Relaxed point defects in YMoN3 (C2/c)

Each is one defect in a periodic cell, named by the atoms that it adds and removes. Nearby atoms may have rearranged, and its site needn't be the most stable one. Unless it was free, the lattice is the bulk crystal's, which may come from another functional.

Mg in place of one Y atom (MgMo16N48Y15, charge -1), relaxed in r2SCAN:
80
Lattice="-10.9265 0 -0.0175 -2.2058 9.3969 5.7953 2.2058 9.3969 -5.7953" pbc="T T T"
N -4.915 9.362 -5.498
N -7.849 8.34 -4.927
Mo -1.493 8.509 -4.416
Y -3.771 11.273 -4.367
Mo -6.137 8.509 -4.266
Y 1.653 10.218 -4.341
N -5.494 6.941 -3.805
N 0.232 8.37 -3.784
N 0.105 11.819 -3.846
N -2.724 9.388 -3.215
N -0.595 4.705 -2.555
N -6.036 9.378 -2.601
N -0.616 14.107 -2.524
N -3.532 5.676 -2.023
N -8.702 7.114 -2.033
N -8.965 10.43 -2.029
N -3.227 11.807 -2.004
N -3.517 15.131 -2.005
Mo -8.034 5.548 -1.574
Mo -8.047 14.977 -1.57
Y -10.358 2.815 -1.463
Y -4.911 3.854 -1.457
Y -4.886 7.495 -1.463
Mo -2.588 10.239 -1.538
Y 0.53 12.227 -1.463
Y -4.927 13.247 -1.457
Mo -1.806 5.677 -1.353
Y -10.372 8.555 -1.442
Mo -7.257 10.225 -1.364
Mo -1.817 14.96 -1.312
N -1.342 7.341 -1.25
N -6.588 2.4 -0.894
N -6.331 5.737 -0.895
N -0.873 10.443 -0.886
N -6.59 11.779 -0.883
N -6.335 15.111 -0.88
N -1.165 16.531 -0.853
N -9.215 4.667 -0.358
N -3.809 9.422 -0.276
N -9.258 14.081 -0.335
N -7.185 9.33 0.285
N -1.688 14.078 0.342
N -1.646 5.024 0.429
N -9.825 2.294 0.886
N -4.535 3.674 0.868
N -4.344 6.945 0.865
N -10.105 8.236 0.887
N -9.821 11.634 0.873
N -4.597 13.009 0.892
N -4.336 16.337 0.898
Mo -9.154 3.855 1.337
Mo -9.156 13.197 1.322
Y -6.013 5.501 1.444
Mo -3.684 8.495 1.363
Y -6.019 11.218 1.445
Y -6.022 14.874 1.445
Mo -2.826 3.974 1.542
Mo -8.394 8.468 1.535
Y -0.571 10.16 1.451
Y -0.563 15.968 1.462
Mg -11.459 6.655 1.628
Mo -2.897 13.219 1.584
N -7.435 3.632 2.003
N -7.708 6.926 2.019
N -1.982 8.286 2.013
N -2.22 11.658 2.031
N -7.448 13 1.992
N -10.347 4.74 2.55
N -4.907 9.323 2.626
N -10.357 14.066 2.564
N -8.26 9.385 3.18
N -10.862 7.174 3.846
N -11.166 10.423 3.77
N -5.452 11.783 3.773
Y -1.681 8.551 4.345
Mo -4.801 10.231 4.268
Y -7.141 7.507 4.353
Mo -9.456 10.236 4.434
N -3.086 10.434 4.915
N -6.025 9.408 5.526

Nb in place of one Mo atom (Mo15N48NbY16, charge +1), loosely relaxed in r2SCAN:
80
Lattice="-10.9265 0 -0.0175 -2.2058 9.3969 5.7953 2.2058 9.3969 -5.7953" pbc="T T T"
N -4.997 9.356 -5.509
N -7.909 8.388 -4.858
Mo -1.569 8.538 -4.396
Y -3.837 11.269 -4.413
Y 1.501 10.102 -4.259
Mo -6.173 8.498 -4.235
N -5.527 6.918 -3.832
N 0.158 8.337 -3.747
N -0.037 11.668 -3.729
N -5.886 12.287 -3.701
N -2.796 9.316 -3.137
N -0.527 4.859 -2.779
N -6.062 9.328 -2.555
N -3.48 5.703 -2.121
N -8.757 7.067 -2
N -8.993 10.421 -2.028
N -3.164 11.856 -2.045
N -3.452 15.215 -2.027
Y 0.44 2.912 -1.603
Mo -8.027 5.519 -1.579
Mo -8.152 15.014 -1.572
Y -4.914 3.876 -1.508
Mo -1.775 5.574 -1.467
Y -4.832 7.517 -1.503
Mo -2.624 10.284 -1.514
Y 0.488 12.221 -1.456
Y -4.987 13.147 -1.548
Y 0.484 8.527 -1.409
Mo -1.74 15.02 -1.422
Mo -7.296 10.164 -1.331
N -6.492 2.305 -0.973
N -6.376 15.089 -1.021
N -6.303 5.747 -0.932
N -1.258 7.146 -0.861
N -0.902 10.422 -0.864
N -1.14 16.572 -0.852
N -6.624 11.687 -0.798
N -9.254 4.532 -0.413
N -9.31 14.129 -0.316
N -3.895 9.588 -0.221
N -1.62 4.574 0.116
N -1.611 14.02 0.177
N -7.261 9.212 0.311
N -4.498 3.637 0.78
N -4.153 7.013 0.788
N -9.795 11.643 0.837
N -4.603 13.041 0.817
N -4.411 16.389 0.848
N -10.18 8.29 0.904
Mo -9.154 13.201 1.314
Mo -2.819 3.819 1.436
Y -5.775 5.568 1.441
Mo -3.718 8.616 1.378
Y -6.017 11.198 1.435
Mo -2.886 13.271 1.412
Y -6.064 14.863 1.352
Nb -8.898 4.641 1.474
Y -0.929 6.592 1.511
Mo -8.469 8.309 1.487
Y -0.57 10.262 1.474
Y -0.594 15.913 1.471
N -7.935 6.575 1.731
N -7.065 3.893 1.954
N -2.256 11.725 1.996
N -7.44 13.002 1.962
N -2.041 8.519 2.088
N -10.568 4.81 2.529
N -10.363 14.042 2.568
N -4.971 9.301 2.685
N -2.771 4.902 2.989
N -8.323 9.152 3.165
N -10.981 7.205 3.824
N -11.181 10.523 3.802
N -5.419 11.806 3.754
Mo -4.799 10.271 4.305
Y -7.092 7.483 4.383
Y -12.607 8.66 4.404
Mo -9.461 10.182 4.402
N -3.08 10.536 5.014
N -6.029 9.488 5.577

Nb in place of one Mo atom (Mo15N48NbY16, charge +3), loosely relaxed in r2SCAN:
80
Lattice="-10.9265 0 -0.0175 -2.2058 9.3969 5.7953 2.2058 9.3969 -5.7953" pbc="T T T"
N -4.942 9.35 -5.471
N -7.912 8.407 -4.865
Y -3.474 11.066 -4.505
Mo -1.538 8.458 -4.367
Mo -6.175 8.501 -4.233
Y 1.503 10.114 -4.23
N -5.536 6.92 -3.819
N 0.187 8.321 -3.734
N -0.1 11.657 -3.714
N -2.752 9.156 -3.048
N -0.498 4.907 -2.788
N -6.077 9.326 -2.553
N -3.201 11.755 -2.152
N -3.471 5.71 -2.115
N -3.463 15.074 -2.081
N -8.692 7.141 -2.038
N -9.001 10.454 -2.01
Mo -8.013 5.576 -1.633
Mo -8.135 15.024 -1.568
Y 0.393 2.935 -1.547
Y -4.919 3.874 -1.543
Mo -1.766 5.574 -1.465
Y -4.824 7.53 -1.494
Mo -2.647 10.226 -1.477
Mo -1.726 14.985 -1.457
Y 0.488 8.521 -1.38
Y 0.437 12.212 -1.422
Y -4.835 13.188 -1.385
Mo -7.292 10.199 -1.341
N -6.457 2.29 -0.95
N -6.348 15.082 -1.039
N -6.315 5.723 -0.895
N -6.548 11.735 -0.913
N -1.203 16.552 -0.869
N -1.265 7.135 -0.817
N -0.94 10.397 -0.819
N -9.311 4.702 -0.441
N -9.298 14.092 -0.354
N -3.939 9.615 -0.161
N -3.896 0.19 -0.087
N -1.614 4.519 0.091
N -1.594 13.954 0.116
N -7.269 9.317 0.338
N -4.523 3.666 0.784
N -4.167 7.014 0.822
N -4.562 13.046 0.831
N -4.317 16.322 0.779
N -10.157 8.246 0.94
N -9.803 11.643 0.855
Mo -9.14 13.203 1.294
Mo -2.818 3.811 1.423
Nb -8.95 4.891 1.407
Y -5.735 5.567 1.398
Mo -3.765 8.628 1.436
Y -6.006 11.205 1.421
Mo -2.835 13.282 1.436
Y -6.055 14.903 1.364
Y -0.587 15.932 1.44
Y -1.035 6.598 1.532
Mo -8.447 8.359 1.513
Y -11.486 10.262 1.509
N -8.377 2.885 1.633
N -7.306 3.519 1.806
N -7.808 6.646 1.824
N -7.419 13.012 1.934
N -2.08 8.552 2.116
N -2.234 11.746 2.053
N -10.549 4.892 2.477
N -10.346 14.083 2.534
N -5.019 9.264 2.762
N -2.729 4.936 2.948
N -8.342 9.179 3.177
N -5.412 11.811 3.75
N -10.986 7.216 3.906
N -11.203 10.546 3.878
Y -7.062 7.449 4.318
Y -1.718 8.677 4.441
Mo -9.474 10.188 4.447
Mo -4.85 10.284 4.364
N -3.129 10.537 5.047

Nb in place of one Mo atom (Mo15N48NbY16, atomic moments summing to 0.7 μB), loosely relaxed in r2SCAN:
80
Lattice="-10.9265 0 -0.0175 -2.2058 9.3969 5.7953 2.2058 9.3969 -5.7953" pbc="T T T"
N -4.902 9.355 -5.533
N -7.836 8.348 -4.938
Mo -1.487 8.506 -4.44
Y 1.611 10.167 -4.36
Y -3.759 11.251 -4.37
Mo -6.125 8.521 -4.28
N -5.498 6.957 -3.788
N 0.226 8.302 -3.789
N -0.024 11.652 -3.789
N -2.694 9.35 -3.19
N -0.564 4.735 -2.633
N -6.01 9.433 -2.639
N -0.56 14.128 -2.631
N -8.678 7.125 -2.057
N -8.946 10.432 -2.051
N -3.492 5.746 -2.013
N -3.21 11.819 -2.023
N -3.487 15.156 -2.01
Y -10.349 2.837 -1.523
Y -4.922 3.885 -1.459
Mo -8.069 5.558 -1.531
Y -4.93 7.528 -1.451
Y -10.368 8.555 -1.475
Mo -2.574 10.254 -1.544
Y -10.346 12.24 -1.48
Mo -8.085 14.973 -1.507
Mo -1.773 5.561 -1.368
Mo -7.235 10.251 -1.388
Y -4.888 13.274 -1.43
Mo -1.769 14.966 -1.372
N -6.597 2.424 -0.888
N -6.346 5.735 -0.875
N -1.135 7.123 -0.885
N -0.857 10.441 -0.899
N -6.596 11.815 -0.902
N -6.348 15.12 -0.885
N -1.118 16.524 -0.886
N -9.312 4.773 -0.308
N -3.801 9.432 -0.292
N -9.319 14.182 -0.241
N -1.639 4.653 0.277
N -7.115 9.337 0.253
N -1.665 14.061 0.271
N -9.78 2.151 0.786
N -9.784 11.661 0.84
N -4.57 3.646 0.862
N -4.32 6.969 0.87
N -10.044 8.338 0.862
N -4.599 13.027 0.891
N -4.347 16.347 0.869
Nb -9.141 3.848 1.409
Y -5.987 5.519 1.449
Y -11.48 6.555 1.441
Mo -3.684 8.533 1.353
Y -11.466 10.211 1.412
Y -6.036 11.248 1.443
Mo -9.174 13.223 1.37
Y -6.02 14.902 1.448
Y -11.449 15.935 1.423
Mo -2.863 3.823 1.521
Mo -8.332 8.512 1.514
Mo -2.88 13.225 1.523
N -7.36 3.651 2.04
N -7.706 6.944 2.007
N -1.971 8.35 2.007
N -2.222 11.663 1.993
N -7.454 13.044 2.007
N -4.913 9.358 2.602
N -10.401 14.011 2.635
N -10.473 4.631 2.688
N -8.213 9.433 3.153
N -11.142 10.436 3.746
N -10.884 7.149 3.763
N -5.457 11.816 3.769
Mo -4.802 10.259 4.248
Y -7.142 7.522 4.345
Y -1.655 8.58 4.333
Mo -9.432 10.256 4.409
N -3.088 10.462 4.892
N -6.011 9.417 5.51

Nb in place of one Mo atom (Mo15N48NbY16, charge +2, atomic moments summing to 0.7 μB), loosely relaxed in r2SCAN:
80
Lattice="-10.9265 0 -0.0175 -2.2058 9.3969 5.7953 2.2058 9.3969 -5.7953" pbc="T T T"
N -4.975 9.332 -5.504
N -7.914 8.393 -4.864
Mo -1.563 8.516 -4.382
Y -3.731 11.185 -4.428
Mo -6.177 8.491 -4.237
Y 1.505 10.112 -4.248
N -5.94 12.247 -4.014
N -5.545 6.91 -3.816
N 0.164 8.342 -3.738
N -0.061 11.662 -3.721
N -2.795 9.257 -3.099
N -0.509 4.881 -2.778
N -6.064 9.332 -2.566
N -3.478 5.708 -2.11
N -3.186 11.816 -2.073
N -8.719 7.112 -2.024
N -8.988 10.444 -2.021
N -3.463 15.149 -2.046
Y 0.425 2.918 -1.575
Mo -8.019 5.553 -1.613
Mo -8.136 15.011 -1.572
Y -4.915 3.864 -1.519
Mo -1.771 5.573 -1.461
Y -4.839 7.52 -1.493
Mo -2.637 10.257 -1.492
Y 0.487 8.526 -1.395
Y 0.467 12.216 -1.443
Y -4.884 13.207 -1.437
Mo -1.733 15.003 -1.437
Mo -7.283 10.19 -1.343
N -6.481 2.294 -0.957
N -6.362 15.1 -1.016
N -6.309 5.727 -0.911
N -6.561 11.721 -0.875
N -1.172 16.563 -0.86
N -1.258 7.139 -0.836
N -0.918 10.406 -0.846
N -9.292 4.63 -0.44
N -9.295 14.101 -0.341
N -3.915 9.592 -0.19
N -1.626 4.549 0.109
N -1.604 13.992 0.15
N -7.263 9.272 0.317
N -4.516 3.633 0.788
N -4.17 7.003 0.809
N -9.803 11.644 0.85
N -4.583 13.054 0.837
N -4.372 16.367 0.829
N -10.168 8.274 0.922
Mo -9.146 13.201 1.305
Mo -2.825 3.809 1.434
Nb -8.932 4.746 1.426
Y -5.768 5.547 1.425
Mo -3.743 8.612 1.406
Y -6.006 11.2 1.422
Mo -2.859 13.278 1.43
Y -6.065 14.889 1.371
Y -0.978 6.586 1.525
Mo -8.457 8.33 1.494
Y -11.494 10.255 1.479
Y -0.606 15.929 1.459
N -7.887 6.6 1.767
N -7.169 3.777 1.935
N -7.43 13.002 1.95
N -2.244 11.735 2.025
N -2.061 8.525 2.101
N -10.548 4.826 2.503
N -10.357 14.07 2.545
N -4.996 9.281 2.718
N -2.75 4.915 2.975
N -8.329 9.164 3.164
N -5.413 11.807 3.748
N -11.191 10.526 3.832
N -10.992 7.194 3.851
Mo -4.819 10.274 4.327
Y -7.073 7.485 4.362
Y -1.695 8.665 4.428
Mo -9.466 10.18 4.418
N -3.1 10.534 5.027
N -6.063 9.522 5.621

Nb in place of one Mo atom (Mo31N96NbY32, charge -1), relaxed in r2SCAN:
160
Lattice="8.7207 -9.3969 5.8128 -8.7207 -9.3969 -5.8128 13.1324 0 -5.7778" pbc="T T T"
N 5.289 -10.46 -10.704
Y 3.892 -8.543 -10.16
N 2.433 -10.448 -9.578
N -0.5 -9.435 -8.97
N 7.127 -9.358 -8.405
N 9.644 -13.045 -7.794
N 4.44 -11.66 -7.803
N 4.192 -8.34 -7.803
N 9.948 -6.965 -7.761
N 9.656 -3.629 -7.782
Mo 5.076 -13.224 -7.317
Y 2.758 -10.196 -7.256
Mo -0.379 -8.52 -7.331
Mo 10.56 -8.538 -7.302
Y 8.224 -14.914 -7.23
Y 8.222 -11.255 -7.233
Mo 5.906 -8.53 -7.153
Y 2.788 -6.532 -7.246
Y 8.239 -5.513 -7.237
N 6.793 -13.044 -6.667
N 1.076 -11.657 -6.684
N 1.338 -8.327 -6.685
N 6.545 -6.97 -6.66
N 6.796 -3.658 -6.664
N 3.854 -14.046 -6.064
N -1.593 -9.353 -6.076
N 9.323 -9.353 -6.05
N 3.826 -4.62 -6.02
N 11.464 -14.131 -5.496
N -4.905 -9.453 -5.535
N 6.022 -9.441 -5.509
N 11.483 -4.741 -5.498
N 14.273 -16.595 -4.98
N 8.533 -15.146 -4.9
N -2.124 -11.82 -4.919
N 8.796 -11.825 -4.898
N 3.083 -10.436 -4.92
N 14.006 -10.446 -4.885
N 3.342 -7.122 -4.909
N 14.268 -7.127 -4.885
N 8.545 -5.751 -4.877
N 8.801 -2.432 -4.893
Mo 3.968 -14.959 -4.421
Nb 14.899 -14.963 -4.374
Y 1.663 -12.228 -4.351
Mo -1.485 -10.257 -4.43
Mo 9.435 -10.261 -4.411
Y 1.655 -8.573 -4.351
Mo 3.967 -5.559 -4.404
Mo 14.901 -5.562 -4.398
Mo 9.441 -0.866 -4.413
Y 7.111 -16.931 -4.332
Y 7.113 -13.277 -4.331
Y 12.578 -12.237 -4.304
Mo -6.131 -10.261 -4.276
Mo 4.796 -10.261 -4.259
Y 12.584 -8.583 -4.324
Y -3.821 -7.513 -4.335
Y 7.114 -7.533 -4.33
Mo -0.661 -5.565 -4.264
Y 7.118 -3.882 -4.34
Y 12.579 -2.831 -4.324
Mo 10.248 -14.958 -4.242
Mo 10.262 -5.564 -4.242
N 10.893 -16.517 -3.759
N 5.685 -15.142 -3.769
N -5.489 -11.824 -3.788
N 5.426 -11.827 -3.771
N 0.232 -10.442 -3.784
N 11.149 -10.441 -3.758
N -0.023 -7.128 -3.772
N 10.902 -7.128 -3.756
N 5.69 -5.743 -3.766
N 5.432 -2.431 -3.768
N 2.745 -14.14 -3.178
N -2.704 -9.444 -3.169
N 8.213 -9.437 -3.157
N 13.581 -14.13 -3.066
N 2.741 -4.751 -3.145
N 13.678 -4.741 -3.143
N -0.563 -14.051 -2.631
N 10.358 -14.048 -2.601
N 4.914 -9.349 -2.618
N 15.838 -9.348 -2.596
N -0.544 -4.655 -2.62
N 10.384 -4.652 -2.601
N 7.695 -16.358 -2.006
N 7.43 -13.041 -1.998
N 2.252 -11.646 -2.041
N 13.165 -11.624 -1.984
N 1.979 -8.345 -2.013
N 12.902 -8.342 -1.99
N 7.692 -6.965 -1.998
N 18.614 -6.973 -1.995
N 7.441 -3.645 -2
N 2.24 -2.27 -2.009
Mo 2.861 -13.223 -1.527
Mo 13.773 -13.2 -1.477
Mo 8.329 -8.53 -1.515
Mo 19.25 -8.54 -1.508
Mo 2.871 -3.831 -1.513
Mo 3.697 -17.934 -1.36
Y 0.579 -15.967 -1.439
Y 6.003 -14.91 -1.432
Mo -1.77 -13.228 -1.363
Y 5.991 -11.266 -1.428
Y 16.925 -11.264 -1.413
Y 0.563 -10.229 -1.446
Y 11.472 -10.21 -1.426
Mo 3.692 -8.529 -1.361
Y 0.551 -6.562 -1.442
Y 11.477 -6.556 -1.427
Y 6.015 -5.51 -1.436
Mo -1.765 -3.827 -1.363
Mo 9.159 -3.825 -1.351
Y 6.019 -1.857 -1.437
Mo 9.146 -13.225 -1.344
Mo 14.617 -8.528 -1.34
N 4.327 -16.369 -0.878
N 4.586 -13.055 -0.859
N -1.136 -11.664 -0.879
N 9.788 -11.662 -0.859
N -0.855 -8.359 -0.873
N 10.046 -8.342 -0.868
N 4.329 -6.964 -0.875
N 15.255 -6.965 -0.855
N 4.59 -3.645 -0.869
N -1.123 -2.267 -0.876
N 1.628 -14.006 -0.316
N 7.108 -9.353 -0.262
N 1.646 -4.65 -0.259
N 18.03 -9.357 -0.243
N 9.278 -14.133 0.296
N 3.809 -9.442 0.279
N 14.738 -9.439 0.302
N 9.273 -4.738 0.288
N 6.356 -15.149 0.888
N 6.604 -11.83 0.896
N 11.802 -10.446 0.908
N 12.056 -7.127 0.898
N 6.333 -5.748 0.893
Mo 7.232 -10.267 1.38
Y 4.903 -13.296 1.471
Y 10.38 -12.236 1.473
Mo 2.589 -10.263 1.542
Y 10.373 -8.582 1.464
Y 4.909 -7.535 1.457
Mo 8.051 -5.567 1.545
Y 4.918 -3.877 1.465
Mo 13.518 -10.263 1.558
N 3.219 -11.826 2.031
N 8.95 -10.451 2.033
N 8.686 -7.134 2.016
N 3.485 -5.743 2.026
N 3.579 -15.14 2.076
N 5.997 -9.448 2.626
N 13.648 -9.355 3.198
N 10.711 -8.368 3.778
Y 9.276 -10.212 4.367
N 7.831 -8.363 4.9

Ta in place of one Mo atom (Mo15N48TaY16, charge +1), loosely relaxed in r2SCAN:
80
Lattice="-10.9265 0 -0.0175 -2.2058 9.3969 5.7953 2.2058 9.3969 -5.7953" pbc="T T T"
N -5.011 9.364 -5.506
N -7.917 8.384 -4.852
Mo -1.578 8.543 -4.392
Y -3.865 11.284 -4.407
Y 1.497 10.102 -4.255
Mo -6.181 8.496 -4.233
N -5.523 6.919 -3.835
N 0.148 8.341 -3.74
N -0.039 11.666 -3.725
N -5.902 12.307 -3.678
N -2.809 9.315 -3.134
N -0.516 4.869 -2.786
N -6.066 9.323 -2.551
N -3.476 5.697 -2.128
N -8.756 7.068 -1.997
N -8.995 10.419 -2.024
N -3.159 11.86 -2.044
N -3.445 15.213 -2.029
Y 0.441 2.923 -1.593
Mo -8.021 5.521 -1.579
Y -4.985 13.145 -1.558
Mo -8.146 15.008 -1.584
Y -4.914 3.872 -1.513
Mo -1.771 5.57 -1.473
Y -4.821 7.516 -1.509
Mo -2.628 10.286 -1.512
Y 0.479 12.214 -1.454
Y 0.482 8.524 -1.404
Mo -1.734 15.017 -1.425
Mo -7.298 10.159 -1.326
N -6.495 2.306 -0.973
N -6.373 15.093 -1.031
N -6.296 5.749 -0.935
N -1.263 7.143 -0.859
N -0.906 10.415 -0.859
N -6.622 11.68 -0.797
N -1.14 16.568 -0.847
N -9.238 4.533 -0.399
N -9.298 14.105 -0.334
N -3.899 9.597 -0.215
N -1.614 4.562 0.106
N -1.605 14.009 0.169
N -7.268 9.211 0.322
N -4.493 3.635 0.776
N -4.141 7.016 0.782
N -9.799 11.64 0.845
N -4.598 13.044 0.816
N -4.414 16.393 0.848
N -10.184 8.29 0.91
Mo -9.152 13.199 1.311
Y -6.065 14.86 1.345
Mo -2.815 3.815 1.431
Y -5.76 5.568 1.439
Mo -3.719 8.62 1.381
Y -6.008 11.197 1.433
Mo -2.882 13.27 1.41
Ta -8.873 4.664 1.476
Y -0.942 6.588 1.512
Mo -8.476 8.306 1.49
Y -0.576 10.262 1.48
Y -0.612 15.914 1.477
N -7.949 6.558 1.722
N -7.062 3.911 1.94
N -2.26 11.725 2.005
N -7.438 12.998 1.958
N -2.044 8.522 2.093
N -10.541 4.827 2.497
N -10.358 14.052 2.563
N -4.975 9.293 2.691
N -2.765 4.912 2.976
N -8.329 9.142 3.169
N -10.99 7.196 3.832
N -11.185 10.524 3.806
N -5.418 11.802 3.751
Mo -4.798 10.269 4.308
Y -7.079 7.483 4.382
Y -12.608 8.659 4.408
Mo -9.465 10.184 4.404
N -3.081 10.538 5.018
N -6.03 9.488 5.578

Ta in place of one Mo atom (Mo15N48TaY16, charge +3), loosely relaxed in r2SCAN:
80
Lattice="-10.9265 0 -0.0175 -2.2058 9.3969 5.7953 2.2058 9.3969 -5.7953" pbc="T T T"
N -5.083 9.301 -5.38
N -7.948 8.379 -4.755
Mo -1.664 8.5 -4.286
Y -3.823 11.224 -4.332
Y 1.444 10.052 -4.161
Mo -6.255 8.466 -4.113
N -0.102 11.61 -3.669
N 0.057 8.335 -3.627
N -5.729 6.801 -3.535
N -2.905 9.156 -2.945
N -0.414 4.85 -2.827
N -6.059 9.443 -2.547
Mo -7.333 6.05 -2.178
N -3.361 5.632 -2.138
N -8.517 7.346 -2.044
N -9.01 10.448 -1.96
N -3.156 11.817 -2.032
N -3.424 15.106 -2.046
Y 0.161 2.714 -1.597
Mo -8.085 14.932 -1.629
Y -4.838 3.77 -1.464
Mo -1.677 5.488 -1.474
Y -4.505 7.542 -1.459
Y -4.897 13.209 -1.479
Mo -1.708 14.921 -1.451
Mo -2.657 10.259 -1.401
Y 0.409 12.167 -1.393
Y -10.429 8.522 -1.317
Mo -7.305 10.208 -1.277
N -6.344 15.115 -1
N -6.502 2.243 -0.88
N -5.991 5.799 -0.889
N -1.201 7.043 -0.788
N -0.934 10.344 -0.777
N -6.59 11.745 -0.842
N -1.178 16.456 -0.771
N -8.473 5.067 -0.623
N -9.251 4.094 -0.472
N -9.193 13.924 -0.437
N -3.906 9.611 -0.071
N -1.577 4.374 0.058
N -1.624 13.863 0.108
N -7.294 9.365 0.429
N -4.529 3.587 0.854
N -4.002 6.975 0.865
N -9.865 11.62 0.923
N -4.619 13.08 0.851
N -4.392 16.341 0.886
N -10.152 8.25 0.985
Mo -9.125 13.168 1.271
Mo -2.804 3.743 1.435
Ta -8.734 4.842 1.434
Y -5.684 5.549 1.403
Mo -2.884 13.201 1.401
Y -6.119 14.867 1.377
Mo -3.734 8.59 1.52
Y -5.966 11.195 1.455
Y -0.912 15.863 1.514
Y -1.021 6.53 1.594
Mo -8.448 8.351 1.565
Y -11.511 10.214 1.56
N -7.777 6.643 1.813
N -7.396 3.686 1.985
N -2.376 11.618 2.005
N -7.433 12.97 2.01
N -2.061 8.502 2.212
N -10.421 4.82 2.42
N -10.27 14.287 2.351
N -5.072 9.112 2.829
N -2.699 4.904 2.939
N -8.386 9.127 3.268
N -5.339 11.724 3.771
N -11.042 7.091 3.864
N -11.245 10.481 3.918
Y -7.015 7.464 4.369
Mo -4.881 10.158 4.405
Y -12.615 8.558 4.513
Mo -9.518 10.138 4.51
N -3.171 10.342 5.113
N -6.152 9.513 5.713

Ta in place of one Mo atom (Mo15N48TaY16, atomic moments summing to 0.7 μB), loosely relaxed in r2SCAN:
80
Lattice="-10.9265 0 -0.0175 -2.2058 9.3969 5.7953 2.2058 9.3969 -5.7953" pbc="T T T"
N -4.905 9.357 -5.53
N -7.837 8.348 -4.937
Mo -1.488 8.508 -4.44
Y 1.616 10.17 -4.36
Y -3.767 11.257 -4.366
Mo -6.126 8.521 -4.278
N -5.496 6.958 -3.79
N 0.224 8.302 -3.788
N -0.024 11.652 -3.788
N -2.696 9.351 -3.189
N -0.56 4.734 -2.635
N -6.011 9.433 -2.637
N -0.556 14.127 -2.631
N -8.677 7.124 -2.055
N -3.49 5.744 -2.015
N -8.948 10.433 -2.048
N -3.208 11.819 -2.021
N -3.485 15.154 -2.012
Y -10.351 2.833 -1.521
Y -4.92 3.883 -1.459
Mo -8.068 5.557 -1.53
Y -4.929 7.527 -1.453
Y -10.367 8.555 -1.476
Mo -2.574 10.254 -1.543
Y -10.352 12.236 -1.478
Mo -8.081 14.971 -1.512
Mo -1.771 5.558 -1.371
Mo -7.236 10.252 -1.386
Y -4.889 13.272 -1.437
Mo -1.768 14.964 -1.372
N -6.597 2.424 -0.89
N -6.345 5.735 -0.878
N -1.135 7.121 -0.886
N -0.858 10.439 -0.897
N -6.597 11.816 -0.902
N -6.348 15.123 -0.888
N -1.118 16.522 -0.886
N -9.303 4.77 -0.296
N -3.802 9.43 -0.292
N -9.313 14.176 -0.248
N -1.637 4.651 0.275
N -7.117 9.339 0.256
N -1.662 14.058 0.27
N -9.785 2.168 0.796
N -9.786 11.661 0.843
N -4.57 3.646 0.862
N -4.32 6.966 0.869
N -10.046 8.338 0.863
N -4.599 13.028 0.889
N -4.347 16.348 0.869
Ta -9.142 3.861 1.405
Y -5.99 5.516 1.449
Mo -3.685 8.531 1.353
Y -11.468 10.21 1.414
Y -6.034 11.248 1.441
Mo -9.172 13.223 1.369
Y -6.019 14.902 1.446
Y -11.452 15.937 1.424
Mo -2.862 3.822 1.521
Y -0.554 6.556 1.456
Mo -8.334 8.512 1.514
Mo -2.88 13.224 1.521
N -7.372 3.651 2.035
N -7.706 6.944 2.006
N -1.971 8.349 2.008
N -2.225 11.661 1.992
N -7.453 13.043 2.006
N -4.915 9.356 2.602
N -10.398 14.015 2.633
N -10.453 4.634 2.671
N -8.214 9.431 3.155
N -11.142 10.435 3.748
N -10.885 7.144 3.763
N -5.456 11.815 3.767
Mo -4.801 10.257 4.248
Y -7.137 7.522 4.344
Y -1.655 8.579 4.335
Mo -9.432 10.256 4.41
N -3.087 10.459 4.891
N -6.011 9.417 5.508

Ta in place of one Mo atom (Mo15N48TaY16, charge +2, atomic moments summing to 0.7 μB), loosely relaxed in r2SCAN:
80
Lattice="-10.9265 0 -0.0175 -2.2058 9.3969 5.7953 2.2058 9.3969 -5.7953" pbc="T T T"
N -4.982 9.346 -5.495
N -7.917 8.393 -4.861
Mo -1.568 8.525 -4.379
Y -3.738 11.198 -4.426
Mo -6.181 8.493 -4.233
Y 1.505 10.113 -4.244
N -5.937 12.262 -3.981
N -5.54 6.913 -3.824
N 0.159 8.347 -3.737
N -0.055 11.669 -3.717
N -2.801 9.254 -3.091
N -0.502 4.889 -2.785
N -6.073 9.323 -2.555
N -3.473 5.707 -2.115
N -3.182 11.818 -2.078
N -8.722 7.11 -2.019
N -8.99 10.444 -2.015
N -3.457 15.149 -2.049
Y 0.428 2.927 -1.567
Mo -8.017 5.552 -1.603
Mo -8.129 15.012 -1.581
Y -4.913 3.866 -1.526
Mo -1.766 5.575 -1.467
Y -4.829 7.522 -1.497
Mo -2.64 10.26 -1.488
Y 0.486 8.529 -1.395
Y 0.459 12.218 -1.438
Y -4.885 13.199 -1.447
Mo -1.729 15.005 -1.438
Mo -7.287 10.186 -1.335
N -6.479 2.295 -0.962
N -6.356 15.1 -1.026
N -6.302 5.732 -0.913
N -6.561 11.717 -0.873
N -1.173 16.566 -0.858
N -1.259 7.142 -0.838
N -0.923 10.409 -0.841
N -9.278 4.626 -0.418
N -9.287 14.099 -0.348
N -3.921 9.606 -0.182
N -1.613 4.549 0.102
N -1.591 13.988 0.146
N -7.268 9.273 0.33
N -4.503 3.638 0.78
N -4.16 7.011 0.802
N -4.577 13.059 0.829
N -4.374 16.377 0.822
N -10.171 8.282 0.921
N -9.803 11.65 0.85
Mo -9.143 13.206 1.303
Mo -2.815 3.814 1.429
Ta -8.902 4.752 1.437
Y -5.751 5.552 1.423
Mo -3.741 8.617 1.409
Y -5.997 11.202 1.419
Mo -2.854 13.282 1.424
Y -6.061 14.891 1.366
Y -0.971 6.591 1.52
Mo -8.464 8.326 1.496
Y -11.495 10.264 1.484
Y -0.606 15.93 1.464
N -7.903 6.58 1.751
N -7.154 3.802 1.92
N -7.426 13.002 1.944
N -2.246 11.74 2.03
N -2.058 8.531 2.101
N -10.524 4.844 2.482
N -10.35 14.072 2.551
N -4.995 9.274 2.727
N -2.749 4.924 2.967
N -8.336 9.15 3.168
N -5.406 11.811 3.741
N -11.19 10.53 3.836
N -10.989 7.196 3.856
Mo -4.819 10.281 4.331
Y -7.061 7.483 4.361
Y -1.695 8.667 4.43
Mo -9.466 10.182 4.422
N -3.1 10.537 5.031
N -6.065 9.542 5.632
